Relaxed structures: Pm-3m KZnF3(110) on F-43m GaP(110)

1 cell of KZnF3(110) on 1 of GaP(110), with [001] along [1-10]; the film is strained by −4.8% and −4.8% in the plane and +4.7% along its normal. The learned potential PET-MAD placed the film on the substrate, for up to three pairs of terminations. DFT then relaxed up to 6 Å on each side of the interface, with the rest of the substrate held and the rest of the film rigid, and the same atoms of each slab alone.

The interface (21 F, 10 Ga, 7 K, 10 P and 7 Zn atoms), relaxed in r2SCAN+rVV10:
55
Lattice="3.8427 0 0 0 5.4344 0 0 0 53.76" pbc="T T F"
P 3.837 1.202 7.342
Ga 1.916 2.338 7.942
Ga 3.842 0.001 9.391
P 1.919 4.078 9.477
P 3.842 1.336 11.369
Ga 1.922 2.704 11.406
Ga 0 0 13.305
P 1.921 4.076 13.305
P 0 1.359 15.226
Ga 1.921 2.717 15.226
Ga 0 0 17.147
P 1.921 4.076 17.147
P 0 1.359 19.069
Ga 1.921 2.717 19.069
P 1.921 4.063 21.017
Ga 3.842 5.421 20.966
P 3.83 1.375 22.86
Ga 1.913 2.723 22.983
Ga 0.089 5.319 24.621
P 1.938 3.991 24.978
F 0.662 1.101 26.03
Zn 1.192 2.856 27.117
F 3.122 2.84 27.541
K 2.987 0.15 27.753
F 1.125 4.218 28.797
F 1.151 1.535 28.851
Zn 1.132 0.145 30.326
K 3.064 2.861 30.305
F 3.055 0.132 30.381
F 1.135 1.503 31.807
F 1.135 4.22 31.807
K 3.057 0.144 33.3
Zn 1.135 2.862 33.3
F 3.057 2.862 33.3
F 1.135 1.503 34.793
F 1.135 4.22 34.793
Zn 1.135 0.144 36.286
F 3.057 0.144 36.286
K 3.057 2.862 36.286
F 1.135 1.503 37.779
F 1.135 4.22 37.779
K 3.057 0.144 39.272
Zn 1.135 2.862 39.272
F 3.057 2.862 39.272
F 1.135 1.503 40.765
F 1.135 4.22 40.765
K 3.057 2.887 42.224
Zn 1.135 0.141 42.263
F 3.058 0.136 42.257
F 1.134 1.622 43.618
F 1.133 4.292 43.84
K 3.055 0.295 45.244
Zn 1.136 2.823 45.218
F 3.059 3.194 45.386
F 1.132 1.398 46.434

The strained slab of Pm-3m KZnF3(110) alone (21 F, 7 K and 7 Zn atoms), relaxed in r2SCAN+rVV10:
35
Lattice="3.8427 0 0 0 5.4344 0 0 0 33.6" pbc="T T F"
F 1.137 1.405 6.67
F 3.059 3.2 7.699
K 3.059 0.303 7.832
Zn 1.137 2.836 7.875
F 1.138 4.314 9.238
F 1.138 1.642 9.483
F 3.06 0.146 10.836
Zn 1.138 0.154 10.823
K 3.059 2.899 10.871
F 1.139 1.516 12.323
F 1.139 4.233 12.323
K 3.06 0.157 13.816
Zn 1.139 2.874 13.816
F 3.06 2.874 13.816
F 1.139 1.516 15.309
F 1.139 4.233 15.309
Zn 1.139 0.157 16.802
F 3.06 0.157 16.802
K 3.06 2.874 16.802
F 1.139 1.516 18.295
F 1.139 4.233 18.295
K 3.06 0.157 19.788
Zn 1.139 2.874 19.788
F 3.06 2.874 19.788
F 1.139 1.516 21.281
F 1.139 4.233 21.281
K 3.061 2.9 22.74
F 3.061 0.149 22.773
Zn 1.139 0.154 22.779
F 1.138 1.635 24.134
F 1.136 4.305 24.357
Zn 1.139 2.836 25.734
K 3.058 0.308 25.761
F 3.062 3.207 25.902
F 1.135 1.411 26.951
